Relaxed structures: PbHf0.25Sn0.75O3/BaZrO3 on PbHf0.25Sn0.75O3(001)

Each layer is strained to the substrate's lattice, and an alloy is one ordered cell. In a superlattice, the layers' middles were held while the interfaces relaxed.

Bulk BaZrO3, strained in its (001) plane, started from a⁻a⁻c⁺ tilts (BaZrO3), relaxed in r2SCAN:
{"group": "P4/mbm", "cell": {"a": 5.773, "c": 4.29}, "sites": [["Ba", "2c", 0, 0.5, 0.5], ["O", "2b", 0, 0, 0.5], ["O", "4g", 0.2218, 0.2782, 0], ["Zr", "2a", 0, 0, 0]]}

Bulk BaZrO3, strained in its (001) plane, started from a⁻a⁻c⁻ tilts (BaZrO3), relaxed in r2SCAN:
{"group": "I4/mcm", "cell": {"a": 5.773, "c": 8.58}, "sites": [["Ba", "4b", 0, 0.5, 0.25], ["O", "4a", 0, 0, 0.25], ["O", "8h", 0.215, 0.285, 0], ["Zr", "4c", 0, 0, 0]]}

A superlattice of the two layers (11 Ba, 3 Hf, 72 O, 13 Pb, 10 Sn and 11 Zr atoms), relaxed in r2SCAN:
120
Lattice="5.773 0 0 0 5.773 0 -0.0051 0.0737 50.0776" pbc="T T T"
Zr 0.01 0.019 0.05
Sn 2.895 2.902 0.062
O 4.425 4.226 0.147
O 4.232 1.364 0.165
Ba 0.001 2.891 2.147
Ba 2.896 5.774 2.147
O 2.819 2.897 2.165
O 0.07 5.772 2.163
O 1.648 1.24 4.326
O 4.527 1.637 4.271
Zr 2.883 2.887 4.294
O 1.242 4.127 4.332
O 4.138 4.524 4.276
Zr 0.008 5.773 4.304
O 2.901 2.887 6.437
Ba 5.771 2.883 6.437
Ba 2.89 5.769 6.436
O 5.761 5.776 6.442
O 4.128 1.241 8.58
O 1.241 1.645 8.58
Zr 2.886 2.886 8.58
O 4.532 4.128 8.58
O 1.645 4.532 8.58
Zr 0 5.773 8.58
Ba 0 2.886 10.725
O 2.886 2.886 10.725
O 0 5.773 10.725
Ba 2.887 5.773 10.725
O 1.645 1.241 12.87
O 4.532 1.645 12.87
Zr 2.887 2.886 12.87
O 1.241 4.128 12.87
O 4.128 4.532 12.87
Zr 0 5.773 12.87
Ba 0 2.886 15.015
O 2.887 2.886 15.015
O 0 5.773 15.015
Ba 2.886 5.773 15.015
O 1.247 1.643 17.142
O 1.642 4.531 17.139
O 4.139 1.255 17.168
Zr 2.883 2.89 17.151
O 4.521 4.141 17.16
Zr 0.004 5.775 17.151
Ba 0 2.895 19.272
O 2.847 2.891 19.298
O 0.033 5.761 19.294
Ba 2.891 5.784 19.298
O 4.549 1.661 21.318
Zr 2.894 2.899 21.429
O 4.102 4.55 21.419
Zr 0 5.777 21.428
O 1.667 1.213 21.505
O 1.213 4.099 21.451
Pb 2.981 0.146 23.545
O 5.55 0.039 23.551
O 3.016 2.719 23.552
Ba 0.01 2.9 23.551
O 1.593 4.457 25.405
O 1.3 1.577 25.538
Sn 2.876 2.877 25.627
Hf 0.018 5.762 25.632
O 4.159 1.278 25.782
O 4.475 4.149 25.768
Pb 2.865 5.661 27.649
Pb 0.011 2.866 27.683
O 2.549 3.031 27.689
O 0.289 5.704 27.7
O 4.106 1.241 29.439
O 4.549 4.115 29.495
Sn 2.895 2.895 29.714
Sn 5.756 5.786 29.712
O 1.228 1.667 29.917
O 1.649 4.542 29.982
Pb 2.85 0.104 31.74
O 3.258 2.836 31.735
Pb 0.021 2.98 31.72
O 5.445 5.782 31.728
O 1.331 1.596 33.518
O 1.573 4.472 33.515
Sn 2.885 2.915 33.78
Hf -0.002 5.801 33.78
O 4.196 1.357 34.046
O 4.438 4.233 34.042
Pb 5.735 2.857 35.826
O 2.501 2.974 35.831
Pb 2.929 5.726 35.822
O 0.332 5.825 35.836
O 4.152 1.314 37.562
O 4.497 4.198 37.572
Sn 2.884 2.926 37.855
Sn -0.003 5.813 37.855
O 1.27 1.654 38.137
O 1.615 4.539 38.147
Pb 2.839 0.126 39.887
O 3.267 2.878 39.879
Pb 0.033 2.995 39.883
O 5.436 5.801 39.874
O 1.333 1.621 41.693
O 1.572 4.499 41.681
Sn 2.892 2.939 41.923
Hf 5.749 5.827 41.922
O 4.2 1.389 42.179
O 4.435 4.263 42.169
O 0.303 0.067 43.989
Pb 0.005 2.877 43.99
O 2.532 3.045 43.983
Pb 2.863 5.714 43.977
O 4.053 1.242 45.829
O 4.59 4.121 45.846
Sn 0.013 0.072 46.006
Sn 2.863 2.955 46.013
O 1.171 1.774 46.192
O 1.707 4.654 46.22
O 3.192 2.831 48.043
O 5.488 5.768 48.017
Pb 2.966 0.246 48.055
Pb 5.689 3.118 48.055
O 1.543 4.483 50.046
O 1.375 1.619 50.053
